Relaxed structures from a DFT study of CH2OH adsorbed on Ir(111) precovered with 3.9 F per nm²

They can include metastable forms and reference structures, such as a clean host or a free molecule. Learned potentials proposed many of the starting structures, and made any amorphous part.

A slab (CF4H3Ir96O), relaxed in rev-vdW-DF2 with the first 64 atoms held:
105
Lattice="10.9144 0 0 -5.4572 9.4522 0 0 0 27.5" pbc="T T F"
Ir 1.364 0.788 6
Ir 4.093 0.788 6
Ir 6.822 0.788 6
Ir 9.55 0.788 6
Ir 0 3.151 6
Ir 2.729 3.151 6
Ir 5.457 3.151 6
Ir 8.186 3.151 6
Ir -1.364 5.514 6
Ir 1.364 5.514 6
Ir 4.093 5.514 6
Ir 6.822 5.514 6
Ir -2.729 7.877 6
Ir 0 7.877 6
Ir 2.729 7.877 6
Ir 5.457 7.877 6
Ir 0 0 8.228
Ir 2.729 0 8.228
Ir 5.457 0 8.228
Ir 8.186 0 8.228
Ir -1.364 2.363 8.228
Ir 1.364 2.363 8.228
Ir 4.093 2.363 8.228
Ir 6.822 2.363 8.228
Ir -2.729 4.726 8.228
Ir 0 4.726 8.228
Ir 2.729 4.726 8.228
Ir 5.457 4.726 8.228
Ir -4.093 7.089 8.228
Ir -1.364 7.089 8.228
Ir 1.364 7.089 8.228
Ir 4.093 7.089 8.228
Ir 0 1.575 10.456
Ir 2.729 1.575 10.456
Ir 5.457 1.575 10.456
Ir 8.186 1.575 10.456
Ir -1.364 3.938 10.456
Ir 1.364 3.938 10.456
Ir 4.093 3.938 10.456
Ir 6.822 3.938 10.456
Ir -2.729 6.301 10.456
Ir 0 6.301 10.456
Ir 2.729 6.301 10.456
Ir 5.457 6.301 10.456
Ir -4.093 8.665 10.456
Ir -1.364 8.665 10.456
Ir 1.364 8.665 10.456
Ir 4.093 8.665 10.456
Ir 1.364 0.788 12.684
Ir 4.093 0.788 12.684
Ir 6.822 0.788 12.684
Ir 9.55 0.788 12.684
Ir 0 3.151 12.684
Ir 2.729 3.151 12.684
Ir 5.457 3.151 12.684
Ir 8.186 3.151 12.684
Ir -1.364 5.514 12.684
Ir 1.364 5.514 12.684
Ir 4.093 5.514 12.684
Ir 6.822 5.514 12.684
Ir -2.729 7.877 12.684
Ir 0 7.877 12.684
Ir 2.729 7.877 12.684
Ir 5.457 7.877 12.684
Ir -1.343 2.369 14.924
Ir 1.373 2.37 14.893
Ir 4.095 2.358 14.87
Ir 6.83 2.361 14.879
Ir -2.715 4.718 14.903
Ir 2.726 4.732 14.921
Ir 5.456 4.73 14.877
Ir -4.093 7.112 14.912
Ir -1.34 7.072 14.925
Ir 4.075 7.081 14.917
Ir -2.741 9.439 14.911
Ir 0.003 9.441 14.881
Ir 2.738 9.445 14.878
Ir 0.017 0.017 14.953
Ir 0.006 4.721 14.968
Ir 1.365 7.053 14.955
Ir 2.792 1.559 17.042
Ir 8.158 1.549 17.062
Ir 0.005 1.577 17.137
Ir 5.474 1.569 17.066
Ir -1.423 3.939 17.104
Ir 1.401 3.873 17.142
Ir 4.125 3.906 17.057
Ir 6.792 3.928 17.058
Ir -2.753 6.295 17.056
Ir -0.009 6.306 17.146
Ir 2.757 6.29 17.14
Ir 5.473 6.276 17.056
Ir -4.085 8.651 17.138
Ir -1.338 8.679 17.062
Ir 1.369 8.696 17.065
Ir 4.067 8.67 17.063
F -1.603 3.8 19.122
F 2.824 6.245 19.089
F -0.046 6.31 19.088
F -4.08 8.671 19.091
O 0.272 2.193 19.21
C 1.21 3.311 19.153
H -0.615 2.66 19.387
H 2.158 2.961 19.579
H 0.792 4.175 19.693

A slab (CF4H3Ir96O), relaxed in rev-vdW-DF2 with the first 64 atoms held:
105
Lattice="10.9144 0 0 -5.4572 9.4522 0 0 0 27.5" pbc="T T F"
Ir 1.364 0.788 6
Ir 4.093 0.788 6
Ir 6.822 0.788 6
Ir 9.55 0.788 6
Ir 0 3.151 6
Ir 2.729 3.151 6
Ir 5.457 3.151 6
Ir 8.186 3.151 6
Ir -1.364 5.514 6
Ir 1.364 5.514 6
Ir 4.093 5.514 6
Ir 6.822 5.514 6
Ir -2.729 7.877 6
Ir 0 7.877 6
Ir 2.729 7.877 6
Ir 5.457 7.877 6
Ir 0 0 8.228
Ir 2.729 0 8.228
Ir 5.457 0 8.228
Ir 8.186 0 8.228
Ir -1.364 2.363 8.228
Ir 1.364 2.363 8.228
Ir 4.093 2.363 8.228
Ir 6.822 2.363 8.228
Ir -2.729 4.726 8.228
Ir 0 4.726 8.228
Ir 2.729 4.726 8.228
Ir 5.457 4.726 8.228
Ir -4.093 7.089 8.228
Ir -1.364 7.089 8.228
Ir 1.364 7.089 8.228
Ir 4.093 7.089 8.228
Ir 0 1.575 10.456
Ir 2.729 1.575 10.456
Ir 5.457 1.575 10.456
Ir 8.186 1.575 10.456
Ir -1.364 3.938 10.456
Ir 1.364 3.938 10.456
Ir 4.093 3.938 10.456
Ir 6.822 3.938 10.456
Ir -2.729 6.301 10.456
Ir 0 6.301 10.456
Ir 2.729 6.301 10.456
Ir 5.457 6.301 10.456
Ir -4.093 8.665 10.456
Ir -1.364 8.665 10.456
Ir 1.364 8.665 10.456
Ir 4.093 8.665 10.456
Ir 1.364 0.788 12.684
Ir 4.093 0.788 12.684
Ir 6.822 0.788 12.684
Ir 9.55 0.788 12.684
Ir 0 3.151 12.684
Ir 2.729 3.151 12.684
Ir 5.457 3.151 12.684
Ir 8.186 3.151 12.684
Ir -1.364 5.514 12.684
Ir 1.364 5.514 12.684
Ir 4.093 5.514 12.684
Ir 6.822 5.514 12.684
Ir -2.729 7.877 12.684
Ir 0 7.877 12.684
Ir 2.729 7.877 12.684
Ir 5.457 7.877 12.684
Ir 0.006 0.025 14.917
Ir 2.732 0.028 14.928
Ir 8.196 0.015 14.914
Ir 4.099 2.371 14.891
Ir 6.845 2.355 14.911
Ir -2.713 4.71 14.916
Ir -0.004 4.704 14.941
Ir 2.726 4.701 14.928
Ir 5.454 4.71 14.885
Ir -1.366 7.088 14.881
Ir 1.37 7.077 14.88
Ir 4.093 7.083 14.876
Ir 6.818 7.088 14.88
Ir 0.004 9.45 14.883
Ir -1.356 2.36 14.986
Ir 1.365 2.368 14.962
Ir 5.478 1.53 17.043
Ir 0.023 1.523 17.13
Ir 2.774 1.545 17.126
Ir 8.164 1.542 17.131
Ir -1.397 3.975 17.124
Ir 1.358 3.989 17.105
Ir 6.788 3.958 17.053
Ir -2.743 6.324 17.06
Ir -0.001 6.344 17.061
Ir 2.743 6.321 17.066
Ir 5.45 6.29 17.067
Ir -4.08 8.613 17.068
Ir -1.348 8.643 17.073
Ir 1.364 8.628 17.064
Ir 4.105 8.612 17.06
Ir 4.12 3.91 17.195
F 0.138 1.491 19.071
F 8.075 1.515 19.07
F -1.47 4.03 19.052
F 1.286 3.995 19.093
O 2.975 2.125 19.205
C 3.928 3.234 19.181
H 2.083 2.547 19.402
H 4.876 2.841 19.571
H 3.529 4.051 19.795

A slab (CF4H3Ir96O), relaxed in rev-vdW-DF2 with the first 64 atoms held:
105
Lattice="10.9144 0 0 -5.4572 9.4522 0 0 0 27.5" pbc="T T F"
Ir 1.364 0.788 6
Ir 4.093 0.788 6
Ir 6.822 0.788 6
Ir 9.55 0.788 6
Ir 0 3.151 6
Ir 2.729 3.151 6
Ir 5.457 3.151 6
Ir 8.186 3.151 6
Ir -1.364 5.514 6
Ir 1.364 5.514 6
Ir 4.093 5.514 6
Ir 6.822 5.514 6
Ir -2.729 7.877 6
Ir 0 7.877 6
Ir 2.729 7.877 6
Ir 5.457 7.877 6
Ir 0 0 8.228
Ir 2.729 0 8.228
Ir 5.457 0 8.228
Ir 8.186 0 8.228
Ir -1.364 2.363 8.228
Ir 1.364 2.363 8.228
Ir 4.093 2.363 8.228
Ir 6.822 2.363 8.228
Ir -2.729 4.726 8.228
Ir 0 4.726 8.228
Ir 2.729 4.726 8.228
Ir 5.457 4.726 8.228
Ir -4.093 7.089 8.228
Ir -1.364 7.089 8.228
Ir 1.364 7.089 8.228
Ir 4.093 7.089 8.228
Ir 0 1.575 10.456
Ir 2.729 1.575 10.456
Ir 5.457 1.575 10.456
Ir 8.186 1.575 10.456
Ir -1.364 3.938 10.456
Ir 1.364 3.938 10.456
Ir 4.093 3.938 10.456
Ir 6.822 3.938 10.456
Ir -2.729 6.301 10.456
Ir 0 6.301 10.456
Ir 2.729 6.301 10.456
Ir 5.457 6.301 10.456
Ir -4.093 8.665 10.456
Ir -1.364 8.665 10.456
Ir 1.364 8.665 10.456
Ir 4.093 8.665 10.456
Ir 1.364 0.788 12.684
Ir 4.093 0.788 12.684
Ir 6.822 0.788 12.684
Ir 9.55 0.788 12.684
Ir 0 3.151 12.684
Ir 2.729 3.151 12.684
Ir 5.457 3.151 12.684
Ir 8.186 3.151 12.684
Ir -1.364 5.514 12.684
Ir 1.364 5.514 12.684
Ir 4.093 5.514 12.684
Ir 6.822 5.514 12.684
Ir -2.729 7.877 12.684
Ir 0 7.877 12.684
Ir 2.729 7.877 12.684
Ir 5.457 7.877 12.684
Ir 5.46 0.008 14.912
Ir -1.346 2.37 14.92
Ir 1.371 2.369 14.892
Ir 4.109 2.351 14.903
Ir 6.814 2.352 14.911
Ir -2.716 4.716 14.9
Ir 2.72 4.714 14.888
Ir 5.455 4.727 14.876
Ir -4.092 7.111 14.915
Ir -1.344 7.073 14.92
Ir 1.346 7.063 14.916
Ir 4.088 7.09 14.882
Ir -2.739 9.44 14.914
Ir 2.736 9.448 14.878
Ir 0.017 0.017 14.955
Ir 0.004 4.72 14.966
Ir 2.766 1.555 17.039
Ir 6.791 3.956 17.05
Ir 8.186 1.538 17.055
Ir 0.005 1.583 17.129
Ir 5.474 1.57 17.139
Ir -1.427 3.943 17.1
Ir 4.1 3.957 17.06
Ir -2.752 6.295 17.059
Ir 0.016 6.306 17.148
Ir 2.757 6.29 17.067
Ir 5.444 6.285 17.062
Ir -4.087 8.649 17.144
Ir 4.064 8.64 17.071
Ir -1.351 8.658 17.058
Ir 1.394 8.652 17.06
Ir 1.412 3.893 17.166
F 5.429 1.584 19.098
F -1.602 3.799 19.122
F 0.021 6.315 19.102
F -4.078 8.678 19.096
O 0.254 2.178 19.201
C 1.215 3.276 19.166
H -0.628 2.662 19.374
H 2.155 2.894 19.583
H 0.809 4.13 19.729

A slab (CF4H3Ir96O), relaxed in rev-vdW-DF2 with the first 64 atoms held:
105
Lattice="10.9144 0 0 -5.4572 9.4522 0 0 0 27.5" pbc="T T F"
Ir 1.364 0.788 6
Ir 4.093 0.788 6
Ir 6.822 0.788 6
Ir 9.55 0.788 6
Ir 0 3.151 6
Ir 2.729 3.151 6
Ir 5.457 3.151 6
Ir 8.186 3.151 6
Ir -1.364 5.514 6
Ir 1.364 5.514 6
Ir 4.093 5.514 6
Ir 6.822 5.514 6
Ir -2.729 7.877 6
Ir 0 7.877 6
Ir 2.729 7.877 6
Ir 5.457 7.877 6
Ir 0 0 8.228
Ir 2.729 0 8.228
Ir 5.457 0 8.228
Ir 8.186 0 8.228
Ir -1.364 2.363 8.228
Ir 1.364 2.363 8.228
Ir 4.093 2.363 8.228
Ir 6.822 2.363 8.228
Ir -2.729 4.726 8.228
Ir 0 4.726 8.228
Ir 2.729 4.726 8.228
Ir 5.457 4.726 8.228
Ir -4.093 7.089 8.228
Ir -1.364 7.089 8.228
Ir 1.364 7.089 8.228
Ir 4.093 7.089 8.228
Ir 0 1.575 10.456
Ir 2.729 1.575 10.456
Ir 5.457 1.575 10.456
Ir 8.186 1.575 10.456
Ir -1.364 3.938 10.456
Ir 1.364 3.938 10.456
Ir 4.093 3.938 10.456
Ir 6.822 3.938 10.456
Ir -2.729 6.301 10.456
Ir 0 6.301 10.456
Ir 2.729 6.301 10.456
Ir 5.457 6.301 10.456
Ir -4.093 8.665 10.456
Ir -1.364 8.665 10.456
Ir 1.364 8.665 10.456
Ir 4.093 8.665 10.456
Ir 1.364 0.788 12.684
Ir 4.093 0.788 12.684
Ir 6.822 0.788 12.684
Ir 9.55 0.788 12.684
Ir 0 3.151 12.684
Ir 2.729 3.151 12.684
Ir 5.457 3.151 12.684
Ir 8.186 3.151 12.684
Ir -1.364 5.514 12.684
Ir 1.364 5.514 12.684
Ir 4.093 5.514 12.684
Ir 6.822 5.514 12.684
Ir -2.729 7.877 12.684
Ir 0 7.877 12.684
Ir 2.729 7.877 12.684
Ir 5.457 7.877 12.684
Ir -1.345 2.362 14.922
Ir 1.373 2.368 14.892
Ir 4.095 2.355 14.868
Ir 6.832 2.36 14.878
Ir -2.714 4.718 14.904
Ir 0.008 4.709 14.929
Ir 2.723 4.733 14.919
Ir 5.458 4.732 14.877
Ir -4.097 7.11 14.911
Ir -1.353 7.08 14.888
Ir 4.079 7.079 14.921
Ir -2.739 9.442 14.909
Ir 0.019 9.433 14.914
Ir 2.726 9.439 14.913
Ir 0.014 0.014 14.955
Ir 1.383 7.08 14.951
Ir 2.792 1.56 17.038
Ir 0.005 1.578 17.134
Ir 5.465 1.593 17.058
Ir 8.167 1.573 17.053
Ir 4.125 3.908 17.054
Ir 6.8 3.931 17.059
Ir -1.403 3.958 17.116
Ir -2.722 6.298 17.061
Ir -0.03 6.296 17.068
Ir 2.742 6.269 17.139
Ir 5.476 6.275 17.058
Ir -4.079 8.649 17.14
Ir -1.357 8.646 17.061
Ir 1.362 8.672 17.142
Ir 4.099 8.664 17.064
Ir 1.383 3.893 17.154
F -1.558 3.826 19.149
F 2.789 6.208 19.089
F -4.078 8.676 19.095
F 1.355 8.716 19.089
O 0.275 2.172 19.207
C 1.238 3.267 19.156
H -0.602 2.659 19.389
H 2.19 2.879 19.539
H 0.867 4.108 19.759
